Relaxed structures from a DFT study of these cases:
- a 2-atom Ti cluster on Al(111)
- a single Ti adatom on Al(111)
- a 3-atom Ti cluster on Al(111)
- a 4-atom Ti cluster on Al(111)
- a 5-atom Ti cluster on Al(111)
- a 6-atom Ti cluster on Al(111)

They can include metastable forms and reference structures, such as a clean host or a free molecule. Learned potentials proposed many of the starting structures, and made any amorphous part.

A slab (Al64Ti4, net moment 2.5 μB), relaxed in r2SCAN+rVV10 with the first 32 atoms held:
68
Lattice="11.284 0 0 5.642 9.7722 0 0 0 25.4" pbc="T T F"
Al 1.41 0.814 2
Al 4.232 0.814 2
Al 7.052 0.814 2
Al 9.874 0.814 2
Al 2.821 3.257 2
Al 5.642 3.257 2
Al 8.463 3.257 2
Al 11.284 3.257 2
Al 4.232 5.7 2
Al 7.052 5.7 2
Al 9.874 5.7 2
Al 12.694 5.7 2
Al 5.642 8.143 2
Al 8.463 8.143 2
Al 11.284 8.143 2
Al 14.105 8.143 2
Al 2.821 1.629 4.303
Al 5.642 1.629 4.303
Al 8.463 1.629 4.303
Al 11.284 1.629 4.303
Al 4.232 4.072 4.303
Al 7.052 4.072 4.303
Al 9.874 4.072 4.303
Al 12.694 4.072 4.303
Al 5.642 6.515 4.303
Al 8.463 6.515 4.303
Al 11.284 6.515 4.303
Al 14.105 6.515 4.303
Al 7.052 8.958 4.303
Al 9.874 8.958 4.303
Al 12.694 8.958 4.303
Al 15.516 8.958 4.303
Al 12.653 7.294 6.55
Al 4.231 2.446 6.606
Al 7.024 2.412 6.589
Al 9.888 2.473 6.553
Al 12.682 2.485 6.587
Al 2.825 4.885 6.606
Al 5.64 4.884 6.607
Al 8.454 4.939 6.551
Al 11.264 4.862 6.646
Al 4.271 7.32 6.587
Al 9.874 7.33 6.612
Al 7.041 7.359 6.647
Al 5.661 9.748 6.551
Al 8.513 9.755 6.55
Al 11.315 9.768 6.645
Al 14.072 9.77 6.552
Al 1.553 0.818 8.689
Al 9.874 0.812 8.71
Al 8.392 3.38 8.693
Al 14.035 8.021 8.687
Al 4.311 0.813 8.929
Al 12.652 5.632 8.929
Al 7.015 5.772 8.93
Al 5.641 3.248 8.954
Al 2.815 3.265 8.953
Al 4.239 5.704 8.955
Al 9.868 5.706 8.966
Al 11.285 8.137 8.963
Al 8.469 8.15 8.965
Al 7.135 0.814 9.261
Al 11.245 3.184 9.258
Al 5.6 8.213 9.251
Ti 11.419 0.786 10.923
Ti 9.123 2.157 10.927
Ti 14.726 9.254 10.923
Ti 9.874 0.805 12.975

A slab (Al64Ti4), relaxed in RPBE with the first 32 atoms held:
68
Lattice="11.4993 0 0 5.7497 9.9587 0 0 0 25.8846" pbc="T T F"
Al 1.437 0.83 2.038
Al 4.313 0.83 2.038
Al 7.187 0.83 2.038
Al 10.062 0.83 2.038
Al 2.875 3.319 2.038
Al 5.75 3.319 2.038
Al 8.624 3.319 2.038
Al 11.499 3.319 2.038
Al 4.313 5.809 2.038
Al 7.187 5.809 2.038
Al 10.062 5.809 2.038
Al 12.936 5.809 2.038
Al 5.75 8.298 2.038
Al 8.625 8.298 2.038
Al 11.499 8.298 2.038
Al 14.374 8.298 2.038
Al 2.875 1.66 4.385
Al 5.75 1.66 4.385
Al 8.625 1.66 4.385
Al 11.499 1.66 4.385
Al 4.313 4.15 4.385
Al 7.187 4.15 4.385
Al 10.062 4.15 4.385
Al 12.936 4.15 4.385
Al 5.75 6.639 4.385
Al 8.625 6.639 4.385
Al 11.499 6.639 4.385
Al 14.374 6.639 4.385
Al 7.187 9.129 4.385
Al 10.062 9.129 4.385
Al 12.936 9.129 4.385
Al 15.812 9.129 4.385
Al 11.499 0.122 6.628
Al 5.75 4.904 6.602
Al 7.22 7.517 6.64
Al 15.779 7.517 6.64
Al 7.264 2.45 6.677
Al 4.235 2.45 6.677
Al 10.047 2.535 6.743
Al 12.951 2.536 6.743
Al 2.862 4.938 6.696
Al 8.638 4.938 6.697
Al 11.499 4.987 6.745
Al 11.499 9.937 6.72
Al 10.033 7.48 6.756
Al 12.965 7.48 6.756
Al 8.611 9.937 6.759
Al 14.387 9.936 6.759
Al 5.75 8.567 8.748
Al 5.75 2.93 8.8
Al 4.408 5.817 8.816
Al 7.092 5.818 8.816
Al 4.238 0.635 9.122
Al 7.263 0.636 9.122
Al 1.496 0.97 9.115
Al 10.004 0.969 9.115
Al 11.498 3.355 9.112
Al 10.018 5.808 9.083
Al 12.981 5.806 9.084
Al 11.5 8.216 9.095
Al 3.094 3.377 9.711
Al 8.406 3.378 9.71
Al 8.391 8.205 9.73
Al 14.608 8.204 9.728
Ti 5.75 4.495 10.915
Ti 5.75 7.108 10.943
Ti 8.192 5.785 11.17
Ti 14.808 5.785 11.171

A slab (Al64Ti4), relaxed in PBEsol with the first 32 atoms held:
68
Lattice="11.3542 0 0 5.6771 9.833 0 0 0 25.558" pbc="T T F"
Al 1.419 0.819 2.012
Al 4.258 0.819 2.012
Al 7.096 0.819 2.012
Al 9.935 0.819 2.012
Al 2.838 3.277 2.012
Al 5.677 3.277 2.012
Al 8.516 3.277 2.012
Al 11.354 3.277 2.012
Al 4.258 5.735 2.012
Al 7.096 5.735 2.012
Al 9.935 5.735 2.012
Al 12.773 5.735 2.012
Al 5.677 8.194 2.012
Al 8.516 8.194 2.012
Al 11.354 8.194 2.012
Al 14.193 8.194 2.012
Al 2.838 1.639 4.33
Al 5.677 1.639 4.33
Al 8.516 1.639 4.33
Al 11.354 1.639 4.33
Al 4.258 4.097 4.33
Al 7.096 4.097 4.33
Al 9.935 4.097 4.33
Al 12.773 4.097 4.33
Al 5.677 6.556 4.33
Al 8.516 6.556 4.33
Al 11.354 6.556 4.33
Al 14.193 6.556 4.33
Al 7.096 9.014 4.33
Al 9.935 9.014 4.33
Al 12.773 9.014 4.33
Al 15.613 9.014 4.33
Al 5.676 4.844 6.512
Al 11.355 0.117 6.555
Al 4.178 2.415 6.599
Al 7.175 2.416 6.6
Al 2.818 4.881 6.607
Al 8.536 4.881 6.608
Al 7.13 7.418 6.553
Al 15.578 7.419 6.554
Al 9.924 2.499 6.688
Al 12.784 2.499 6.687
Al 11.354 4.925 6.679
Al 9.915 7.391 6.687
Al 12.794 7.391 6.686
Al 8.504 9.811 6.696
Al 11.355 9.818 6.654
Al 14.205 9.812 6.695
Al 5.678 8.432 8.641
Al 5.675 2.945 8.678
Al 4.353 5.737 8.697
Al 6.999 5.736 8.696
Al 4.193 0.661 9.032
Al 7.162 0.664 9.03
Al 1.469 0.931 9.028
Al 9.886 0.93 9.027
Al 11.354 3.303 9.045
Al 9.895 5.73 8.979
Al 12.815 5.728 8.978
Al 11.357 8.126 9.029
Al 3.041 3.341 9.575
Al 8.312 3.341 9.565
Al 8.303 8.084 9.574
Al 14.406 8.087 9.568
Ti 5.672 4.448 10.788
Ti 5.679 6.995 10.806
Ti 8.071 5.707 11.004
Ti 14.633 5.711 11.005

A slab (Al64Ti4, net moment 1.9 μB), relaxed in RPBE with the first 32 atoms held:
68
Lattice="11.4993 0 0 5.7497 9.9587 0 0 0 25.8846" pbc="T T F"
Al 1.437 0.83 2.038
Al 4.313 0.83 2.038
Al 7.187 0.83 2.038
Al 10.062 0.83 2.038
Al 2.875 3.319 2.038
Al 5.75 3.319 2.038
Al 8.624 3.319 2.038
Al 11.499 3.319 2.038
Al 4.313 5.809 2.038
Al 7.187 5.809 2.038
Al 10.062 5.809 2.038
Al 12.936 5.809 2.038
Al 5.75 8.298 2.038
Al 8.625 8.298 2.038
Al 11.499 8.298 2.038
Al 14.374 8.298 2.038
Al 2.875 1.66 4.385
Al 5.75 1.66 4.385
Al 8.625 1.66 4.385
Al 11.499 1.66 4.385
Al 4.313 4.15 4.385
Al 7.187 4.15 4.385
Al 10.062 4.15 4.385
Al 12.936 4.15 4.385
Al 5.75 6.639 4.385
Al 8.625 6.639 4.385
Al 11.499 6.639 4.385
Al 14.374 6.639 4.385
Al 7.187 9.129 4.385
Al 10.062 9.129 4.385
Al 12.936 9.129 4.385
Al 15.812 9.129 4.385
Al 4.315 2.494 6.714
Al 7.157 2.455 6.701
Al 10.079 2.524 6.664
Al 12.921 2.534 6.7
Al 2.877 4.975 6.714
Al 5.745 4.98 6.714
Al 8.615 5.035 6.66
Al 12.892 7.433 6.659
Al 4.357 7.461 6.7
Al 10.062 7.469 6.723
Al 5.77 9.928 6.662
Al 8.678 9.939 6.659
Al 14.336 9.957 6.662
Al 11.479 4.954 6.755
Al 7.174 7.5 6.755
Al 11.532 9.955 6.754
Al 1.588 0.833 8.832
Al 10.062 0.829 8.84
Al 8.548 3.448 8.835
Al 14.301 8.169 8.832
Al 4.403 0.829 9.071
Al 2.869 3.326 9.102
Al 5.749 3.311 9.102
Al 12.89 5.731 9.071
Al 4.321 5.813 9.102
Al 10.059 5.812 9.117
Al 7.144 5.888 9.071
Al 8.628 8.301 9.117
Al 11.499 8.296 9.116
Al 7.271 0.832 9.447
Al 11.46 3.244 9.446
Al 5.706 8.37 9.442
Ti 11.623 0.806 11.08
Ti 9.302 2.189 11.082
Ti 15.014 9.446 11.08
Ti 10.063 0.825 13.164

A slab (Al64Ti4, net moment 1.5 μB), relaxed in PBEsol with the first 32 atoms held:
68
Lattice="11.3542 0 0 5.6771 9.833 0 0 0 25.558" pbc="T T F"
Al 1.419 0.819 2.012
Al 4.258 0.819 2.012
Al 7.096 0.819 2.012
Al 9.935 0.819 2.012
Al 2.838 3.277 2.012
Al 5.677 3.277 2.012
Al 8.516 3.277 2.012
Al 11.354 3.277 2.012
Al 4.258 5.735 2.012
Al 7.096 5.735 2.012
Al 9.935 5.735 2.012
Al 12.773 5.735 2.012
Al 5.677 8.194 2.012
Al 8.516 8.194 2.012
Al 11.354 8.194 2.012
Al 14.193 8.194 2.012
Al 2.838 1.639 4.33
Al 5.677 1.639 4.33
Al 8.516 1.639 4.33
Al 11.354 1.639 4.33
Al 4.258 4.097 4.33
Al 7.096 4.097 4.33
Al 9.935 4.097 4.33
Al 12.773 4.097 4.33
Al 5.677 6.556 4.33
Al 8.516 6.556 4.33
Al 11.354 6.556 4.33
Al 14.193 6.556 4.33
Al 7.096 9.014 4.33
Al 9.935 9.014 4.33
Al 12.773 9.014 4.33
Al 15.613 9.014 4.33
Al 7.064 2.423 6.621
Al 4.257 2.463 6.644
Al 9.951 2.492 6.577
Al 12.759 2.504 6.621
Al 2.843 4.914 6.644
Al 5.673 4.914 6.644
Al 8.504 4.975 6.581
Al 12.728 7.336 6.58
Al 4.304 7.365 6.621
Al 5.698 9.803 6.577
Al 8.572 9.814 6.58
Al 14.156 9.831 6.577
Al 11.334 4.89 6.683
Al 7.084 7.406 6.683
Al 9.935 7.375 6.653
Al 11.387 9.829 6.683
Al 1.559 0.819 8.719
Al 9.935 0.819 8.725
Al 8.446 3.399 8.72
Al 14.122 8.074 8.719
Al 4.341 0.818 8.974
Al 2.828 3.279 9.01
Al 5.681 3.268 9.009
Al 4.264 5.745 9.009
Al 9.93 5.734 9.023
Al 12.731 5.665 8.974
Al 7.056 5.809 8.974
Al 8.516 8.199 9.023
Al 11.358 8.192 9.023
Al 7.18 0.822 9.334
Al 11.315 3.204 9.333
Al 5.633 8.265 9.331
Ti 11.474 0.798 10.925
Ti 9.184 2.162 10.926
Ti 14.825 9.33 10.926
Ti 9.937 0.818 12.915

A slab (Al64Ti5, net moment 2.6 μB), relaxed in r2SCAN+rVV10 with the first 32 atoms held:
69
Lattice="11.284 0 0 5.642 9.7722 0 0 0 25.4" pbc="T T F"
Al 1.41 0.814 2
Al 4.232 0.814 2
Al 7.052 0.814 2
Al 9.874 0.814 2
Al 2.821 3.257 2
Al 5.642 3.257 2
Al 8.463 3.257 2
Al 11.284 3.257 2
Al 4.232 5.7 2
Al 7.052 5.7 2
Al 9.874 5.7 2
Al 12.694 5.7 2
Al 5.642 8.143 2
Al 8.463 8.143 2
Al 11.284 8.143 2
Al 14.105 8.143 2
Al 2.821 1.629 4.303
Al 5.642 1.629 4.303
Al 8.463 1.629 4.303
Al 11.284 1.629 4.303
Al 4.232 4.072 4.303
Al 7.052 4.072 4.303
Al 9.874 4.072 4.303
Al 12.694 4.072 4.303
Al 5.642 6.515 4.303
Al 8.463 6.515 4.303
Al 11.284 6.515 4.303
Al 14.105 6.515 4.303
Al 7.052 8.958 4.303
Al 9.874 8.958 4.303
Al 12.694 8.958 4.303
Al 15.516 8.958 4.303
Al 11.248 0.005 6.53
Al 2.825 0.054 6.546
Al 7.087 7.295 6.538
Al 5.648 0.031 6.585
Al 4.215 2.436 6.645
Al 7.062 2.443 6.579
Al 9.858 2.478 6.605
Al 12.673 2.479 6.604
Al 14.069 4.846 6.556
Al 5.673 4.86 6.582
Al 11.258 4.903 6.628
Al 9.899 7.308 6.582
Al 12.745 7.295 6.569
Al 15.492 7.32 6.564
Al 8.48 4.922 6.707
Al 14.102 9.737 6.656
Al 4.127 5.523 8.722
Al 5.74 8.002 8.708
Al 11.526 8.135 8.735
Al 8.51 8.291 8.72
Al 1.207 0.886 8.765
Al 9.791 0.944 8.883
Al 5.624 3.178 8.918
Al 7.091 0.825 8.951
Al 8.436 3.321 8.957
Al 11.203 3.393 8.968
Al 12.693 5.684 8.967
Al 4.36 0.776 9.075
Al 2.777 3.103 9.085
Al 6.89 5.557 9.097
Al 9.72 5.886 9.421
Al 14.31 8.198 9.358
Ti 4.868 6.756 10.907
Ti 10.06 8.351 10.896
Ti 5.523 9.416 10.872
Ti 2.479 0.262 10.956
Ti 7.463 7.412 10.978

A slab (Al64Ti5), relaxed in r2SCAN+rVV10 with the first 32 atoms held:
69
Lattice="11.284 0 0 5.642 9.7722 0 0 0 25.4" pbc="T T F"
Al 1.41 0.814 2
Al 4.232 0.814 2
Al 7.052 0.814 2
Al 9.874 0.814 2
Al 2.821 3.257 2
Al 5.642 3.257 2
Al 8.463 3.257 2
Al 11.284 3.257 2
Al 4.232 5.7 2
Al 7.052 5.7 2
Al 9.874 5.7 2
Al 12.694 5.7 2
Al 5.642 8.143 2
Al 8.463 8.143 2
Al 11.284 8.143 2
Al 14.105 8.143 2
Al 2.821 1.629 4.303
Al 5.642 1.629 4.303
Al 8.463 1.629 4.303
Al 11.284 1.629 4.303
Al 4.232 4.072 4.303
Al 7.052 4.072 4.303
Al 9.874 4.072 4.303
Al 12.694 4.072 4.303
Al 5.642 6.515 4.303
Al 8.463 6.515 4.303
Al 11.284 6.515 4.303
Al 14.105 6.515 4.303
Al 7.052 8.958 4.303
Al 9.874 8.958 4.303
Al 12.694 8.958 4.303
Al 15.516 8.958 4.303
Al 11.277 0.038 6.568
Al 7.072 2.416 6.557
Al 9.903 2.419 6.568
Al 1.448 2.465 6.649
Al 4.207 2.456 6.556
Al 2.82 4.859 6.556
Al 5.688 4.913 6.575
Al 8.454 4.924 6.575
Al 11.261 4.865 6.559
Al 7.081 7.302 6.575
Al 9.887 7.337 6.606
Al 12.712 7.362 6.598
Al 15.501 7.36 6.557
Al 8.433 9.763 6.559
Al 11.322 9.771 6.598
Al 14.1 9.77 6.769
Al 4.146 0.747 8.723
Al 8.567 3.299 8.718
Al 12.593 5.661 8.723
Al 5.729 8.213 8.718
Al 5.655 3.247 8.761
Al 4.229 5.717 8.761
Al 1.424 0.867 8.948
Al 11.336 3.244 8.948
Al 9.805 5.714 8.931
Al 8.44 8.078 8.931
Al 11.297 8.151 8.986
Al 9.878 0.817 9.073
Al 7.037 0.822 9.226
Al 14.104 8.127 9.226
Al 2.886 3.295 9.621
Al 7.011 5.676 9.677
Ti 5.04 1.789 10.955
Ti 7.232 3.01 10.952
Ti 4.941 4.481 11.016
Ti 13.943 5.913 10.956
Ti 4.813 7.202 10.952

A slab (Al64Ti5, net moment 2.6 μB), relaxed in r2SCAN+rVV10 with the first 32 atoms held:
69
Lattice="11.284 0 0 5.642 9.7722 0 0 0 25.4" pbc="T T F"
Al 1.41 0.814 2
Al 4.232 0.814 2
Al 7.052 0.814 2
Al 9.874 0.814 2
Al 2.821 3.257 2
Al 5.642 3.257 2
Al 8.463 3.257 2
Al 11.284 3.257 2
Al 4.232 5.7 2
Al 7.052 5.7 2
Al 9.874 5.7 2
Al 12.694 5.7 2
Al 5.642 8.143 2
Al 8.463 8.143 2
Al 11.284 8.143 2
Al 14.105 8.143 2
Al 2.821 1.629 4.303
Al 5.642 1.629 4.303
Al 8.463 1.629 4.303
Al 11.284 1.629 4.303
Al 4.232 4.072 4.303
Al 7.052 4.072 4.303
Al 9.874 4.072 4.303
Al 12.694 4.072 4.303
Al 5.642 6.515 4.303
Al 8.463 6.515 4.303
Al 11.284 6.515 4.303
Al 14.105 6.515 4.303
Al 7.052 8.958 4.303
Al 9.874 8.958 4.303
Al 12.694 8.958 4.303
Al 15.516 8.958 4.303
Al 6.968 2.392 6.544
Al 1.441 2.469 6.521
Al 9.826 2.467 6.489
Al 8.464 4.984 6.541
Al 5.637 9.734 6.524
Al 8.564 9.715 6.495
Al 5.628 4.895 6.632
Al 11.266 4.925 6.624
Al 11.321 9.758 6.65
Al 14.062 9.77 6.62
Al 4.193 2.449 6.675
Al 2.821 4.868 6.677
Al 4.249 7.34 6.665
Al 9.907 7.304 6.653
Al 12.706 7.319 6.65
Al 7.032 7.363 6.672
Al 1.619 0.705 8.537
Al 8.222 3.399 8.563
Al 9.912 0.869 8.72
Al 11.245 3.175 8.706
Al 4.342 0.798 8.984
Al 5.519 3.268 8.988
Al 4.213 5.729 8.993
Al 12.695 5.685 8.996
Al 6.997 5.809 8.983
Al 8.543 8.067 8.983
Al 11.314 8.139 8.988
Al 14.112 8.149 8.967
Al 7.192 0.922 9.439
Al 9.866 5.534 9.438
Al 5.674 8.329 9.42
Al 2.672 3.158 9.459
Ti 11.762 1.339 10.76
Ti 9.391 2.703 10.757
Ti 11.735 4.051 11.114
Ti 15.029 9.743 11.129
Ti 10.545 1.949 12.907

A slab (Al64Ti5, net moment 4 μB), relaxed in r2SCAN+rVV10 with the first 32 atoms held:
69
Lattice="11.284 0 0 5.642 9.7722 0 0 0 25.4" pbc="T T F"
Al 1.41 0.814 2
Al 4.232 0.814 2
Al 7.052 0.814 2
Al 9.874 0.814 2
Al 2.821 3.257 2
Al 5.642 3.257 2
Al 8.463 3.257 2
Al 11.284 3.257 2
Al 4.232 5.7 2
Al 7.052 5.7 2
Al 9.874 5.7 2
Al 12.694 5.7 2
Al 5.642 8.143 2
Al 8.463 8.143 2
Al 11.284 8.143 2
Al 14.105 8.143 2
Al 2.821 1.629 4.303
Al 5.642 1.629 4.303
Al 8.463 1.629 4.303
Al 11.284 1.629 4.303
Al 4.232 4.072 4.303
Al 7.052 4.072 4.303
Al 9.874 4.072 4.303
Al 12.694 4.072 4.303
Al 5.642 6.515 4.303
Al 8.463 6.515 4.303
Al 11.284 6.515 4.303
Al 14.105 6.515 4.303
Al 7.052 8.958 4.303
Al 9.874 8.958 4.303
Al 12.694 8.958 4.303
Al 15.516 8.958 4.303
Al 4.223 2.4 6.522
Al 5.584 4.88 6.478
Al 8.442 0.022 6.577
Al 12.619 2.436 6.59
Al 2.846 4.885 6.599
Al 8.558 4.878 6.566
Al 11.344 4.88 6.603
Al 9.92 7.329 6.581
Al 12.728 7.34 6.564
Al 7.029 7.377 6.588
Al 15.523 7.378 6.577
Al 8.42 9.751 6.613
Al 11.318 9.768 6.577
Al 11.242 0.005 6.653
Al 7.06 2.485 6.65
Al 9.854 2.49 6.67
Al 7.035 5.649 8.579
Al 2.766 3.038 8.735
Al 4.21 0.685 8.816
Ti 5.461 3.327 8.761
Al 9.755 0.891 8.944
Al 10.057 5.67 8.883
Al 12.785 5.753 8.914
Al 4.298 5.949 8.871
Al 11.402 8.178 8.878
Al 14.135 8.256 8.874
Ti 8.427 3.389 8.993
Al 8.614 8.043 8.97
Al 1.22 0.4 9.12
Al 6.978 0.971 9.052
Al 11.284 3.22 9.16
Al 6.165 7.702 10.16
Al 8.344 5.99 10.829
Ti 3.143 4.529 10.856
Ti 5.811 4.99 10.867
Al 1.71 2.179 11.032
Ti 4.499 2.33 10.966

A slab (Al64Ti5), relaxed in RPBE with the first 32 atoms held:
69
Lattice="11.4993 0 0 5.7497 9.9587 0 0 0 25.8846" pbc="T T F"
Al 1.437 0.83 2.038
Al 4.313 0.83 2.038
Al 7.187 0.83 2.038
Al 10.062 0.83 2.038
Al 2.875 3.319 2.038
Al 5.75 3.319 2.038
Al 8.624 3.319 2.038
Al 11.499 3.319 2.038
Al 4.313 5.809 2.038
Al 7.187 5.809 2.038
Al 10.062 5.809 2.038
Al 12.936 5.809 2.038
Al 5.75 8.298 2.038
Al 8.625 8.298 2.038
Al 11.499 8.298 2.038
Al 14.374 8.298 2.038
Al 2.875 1.66 4.385
Al 5.75 1.66 4.385
Al 8.625 1.66 4.385
Al 11.499 1.66 4.385
Al 4.313 4.15 4.385
Al 7.187 4.15 4.385
Al 10.062 4.15 4.385
Al 12.936 4.15 4.385
Al 5.75 6.639 4.385
Al 8.625 6.639 4.385
Al 11.499 6.639 4.385
Al 14.374 6.639 4.385
Al 7.187 9.129 4.385
Al 10.062 9.129 4.385
Al 12.936 9.129 4.385
Al 15.812 9.129 4.385
Al 5.797 0.001 6.707
Al 11.481 0.036 6.673
Al 1.474 2.511 6.747
Al 4.283 2.507 6.662
Al 7.206 2.453 6.664
Al 10.084 2.456 6.673
Al 2.874 4.946 6.662
Al 5.799 5.008 6.684
Al 8.609 5.022 6.679
Al 11.475 4.956 6.665
Al 7.216 7.435 6.679
Al 10.082 7.481 6.711
Al 12.961 7.51 6.707
Al 15.789 7.505 6.664
Al 8.592 9.949 6.664
Al 14.364 9.953 6.936
Al 4.228 0.763 8.857
Al 5.762 3.313 8.896
Al 8.734 3.37 8.853
Al 4.312 5.824 8.896
Al 12.836 5.77 8.857
Al 5.848 8.369 8.853
Al 1.451 0.894 9.084
Al 11.561 3.3 9.084
Al 9.985 5.828 9.068
Al 8.602 8.224 9.069
Al 11.525 8.314 9.137
Al 10.057 0.828 9.28
Al 7.171 0.84 9.453
Al 14.375 8.281 9.452
Al 2.932 3.353 9.895
Al 7.155 5.791 9.934
Ti 5.112 1.847 11.1
Ti 7.369 3.103 11.094
Ti 14.217 5.995 11.1
Ti 4.934 7.321 11.094
Ti 5.038 4.569 11.173

A slab (Al64Ti5), relaxed in PBEsol with the first 32 atoms held:
69
Lattice="11.3542 0 0 5.6771 9.833 0 0 0 25.558" pbc="T T F"
Al 1.419 0.819 2.012
Al 4.258 0.819 2.012
Al 7.096 0.819 2.012
Al 9.935 0.819 2.012
Al 2.838 3.277 2.012
Al 5.677 3.277 2.012
Al 8.516 3.277 2.012
Al 11.354 3.277 2.012
Al 4.258 5.735 2.012
Al 7.096 5.735 2.012
Al 9.935 5.735 2.012
Al 12.773 5.735 2.012
Al 5.677 8.194 2.012
Al 8.516 8.194 2.012
Al 11.354 8.194 2.012
Al 14.193 8.194 2.012
Al 2.838 1.639 4.33
Al 5.677 1.639 4.33
Al 8.516 1.639 4.33
Al 11.354 1.639 4.33
Al 4.258 4.097 4.33
Al 7.096 4.097 4.33
Al 9.935 4.097 4.33
Al 12.773 4.097 4.33
Al 5.677 6.556 4.33
Al 8.516 6.556 4.33
Al 11.354 6.556 4.33
Al 14.193 6.556 4.33
Al 7.096 9.014 4.33
Al 9.935 9.014 4.33
Al 12.773 9.014 4.33
Al 15.613 9.014 4.33
Al 11.336 0.04 6.6
Al 7.121 2.419 6.575
Al 9.96 2.423 6.6
Al 4.226 2.468 6.575
Al 2.831 4.884 6.575
Al 5.722 4.943 6.596
Al 11.325 4.894 6.59
Al 8.502 4.958 6.606
Al 7.126 7.342 6.606
Al 9.958 7.388 6.641
Al 12.797 7.418 6.628
Al 15.59 7.416 6.575
Al 8.481 9.82 6.59
Al 11.404 9.832 6.628
Al 1.454 2.479 6.692
Al 14.184 9.828 6.894
Al 4.176 0.746 8.751
Al 5.693 3.256 8.764
Al 8.619 3.314 8.75
Al 12.669 5.702 8.751
Al 4.246 5.761 8.764
Al 5.76 8.266 8.75
Al 1.428 0.872 9.004
Al 11.403 3.26 9.004
Al 9.859 5.748 8.979
Al 8.489 8.123 8.979
Al 11.383 8.211 9.05
Al 9.923 0.813 9.218
Al 7.071 0.841 9.378
Al 14.198 8.162 9.377
Al 2.899 3.313 9.705
Al 7.045 5.706 9.745
Ti 5.011 1.857 10.939
Ti 7.25 3.107 10.938
Ti 14.049 5.871 10.939
Ti 4.896 7.184 10.938
Ti 4.965 4.506 10.98

A slab (Al64Ti5, net moment 0.9 μB), relaxed in RPBE with the first 32 atoms held:
69
Lattice="11.4993 0 0 5.7497 9.9587 0 0 0 25.8846" pbc="T T F"
Al 1.437 0.83 2.038
Al 4.313 0.83 2.038
Al 7.187 0.83 2.038
Al 10.062 0.83 2.038
Al 2.875 3.319 2.038
Al 5.75 3.319 2.038
Al 8.624 3.319 2.038
Al 11.499 3.319 2.038
Al 4.313 5.809 2.038
Al 7.187 5.809 2.038
Al 10.062 5.809 2.038
Al 12.936 5.809 2.038
Al 5.75 8.298 2.038
Al 8.625 8.298 2.038
Al 11.499 8.298 2.038
Al 14.374 8.298 2.038
Al 2.875 1.66 4.385
Al 5.75 1.66 4.385
Al 8.625 1.66 4.385
Al 11.499 1.66 4.385
Al 4.313 4.15 4.385
Al 7.187 4.15 4.385
Al 10.062 4.15 4.385
Al 12.936 4.15 4.385
Al 5.75 6.639 4.385
Al 8.625 6.639 4.385
Al 11.499 6.639 4.385
Al 14.374 6.639 4.385
Al 7.187 9.129 4.385
Al 10.062 9.129 4.385
Al 12.936 9.129 4.385
Al 15.812 9.129 4.385
Al 7.095 2.424 6.641
Al 1.476 2.517 6.634
Al 9.994 2.529 6.608
Al 8.637 5.093 6.645
Al 5.746 9.913 6.636
Al 8.739 9.892 6.592
Al 5.73 4.991 6.744
Al 11.482 5.024 6.732
Al 14.326 9.953 6.728
Al 4.268 2.498 6.776
Al 2.867 4.96 6.789
Al 10.105 7.441 6.753
Al 4.327 7.488 6.788
Al 7.158 7.504 6.776
Al 12.957 7.456 6.785
Al 11.546 9.937 6.753
Al 1.68 0.693 8.666
Al 8.292 3.508 8.7
Al 10.098 0.893 8.838
Al 11.466 3.251 8.836
Al 4.457 0.802 9.127
Al 5.555 3.34 9.139
Al 4.248 5.849 9.139
Al 7.077 5.965 9.139
Al 8.723 8.188 9.126
Al 11.538 8.277 9.143
Al 12.921 5.777 9.184
Al 14.387 8.325 9.181
Al 7.345 0.968 9.705
Al 2.682 3.166 9.736
Al 10.016 5.597 9.706
Al 5.784 8.537 9.718
Ti 12.005 1.367 10.896
Ti 9.554 2.784 10.876
Ti 9.592 0.061 11.301
Ti 11.919 4.1 11.314
Ti 10.82 2.15 12.987

A slab (Al64Ti5, net moment 0.7 μB), relaxed in PBEsol with the first 32 atoms held:
69
Lattice="11.3542 0 0 5.6771 9.833 0 0 0 25.558" pbc="T T F"
Al 1.419 0.819 2.012
Al 4.258 0.819 2.012
Al 7.096 0.819 2.012
Al 9.935 0.819 2.012
Al 2.838 3.277 2.012
Al 5.677 3.277 2.012
Al 8.516 3.277 2.012
Al 11.354 3.277 2.012
Al 4.258 5.735 2.012
Al 7.096 5.735 2.012
Al 9.935 5.735 2.012
Al 12.773 5.735 2.012
Al 5.677 8.194 2.012
Al 8.516 8.194 2.012
Al 11.354 8.194 2.012
Al 14.193 8.194 2.012
Al 2.838 1.639 4.33
Al 5.677 1.639 4.33
Al 8.516 1.639 4.33
Al 11.354 1.639 4.33
Al 4.258 4.097 4.33
Al 7.096 4.097 4.33
Al 9.935 4.097 4.33
Al 12.773 4.097 4.33
Al 5.677 6.556 4.33
Al 8.516 6.556 4.33
Al 11.354 6.556 4.33
Al 14.193 6.556 4.33
Al 7.096 9.014 4.33
Al 9.935 9.014 4.33
Al 12.773 9.014 4.33
Al 15.613 9.014 4.33
Al 1.453 2.488 6.546
Al 9.868 2.497 6.518
Al 5.671 9.79 6.548
Al 8.631 9.766 6.509
Al 6.998 2.393 6.56
Al 8.524 5.034 6.561
Al 11.338 4.962 6.641
Al 14.146 9.824 6.64
Al 4.209 2.466 6.713
Al 2.835 4.899 6.717
Al 5.66 4.926 6.675
Al 9.975 7.348 6.691
Al 4.271 7.388 6.715
Al 7.066 7.413 6.713
Al 12.793 7.362 6.713
Al 11.397 9.811 6.69
Al 1.653 0.69 8.546
Al 8.207 3.455 8.577
Al 9.97 0.885 8.715
Al 11.317 3.212 8.717
Al 4.385 0.795 9.038
Al 5.508 3.294 9.047
Al 7.001 5.873 9.047
Al 8.601 8.098 9.039
Al 12.755 5.705 9.077
Al 4.199 5.772 9.054
Al 11.391 8.173 9.057
Al 14.207 8.225 9.073
Al 7.26 0.954 9.567
Al 2.644 3.137 9.587
Al 9.9 5.525 9.572
Al 5.703 8.434 9.57
Ti 11.857 1.347 10.726
Ti 9.428 2.748 10.714
Ti 9.484 0.083 11.139
Ti 11.764 4.035 11.141
Ti 10.638 2.038 12.733
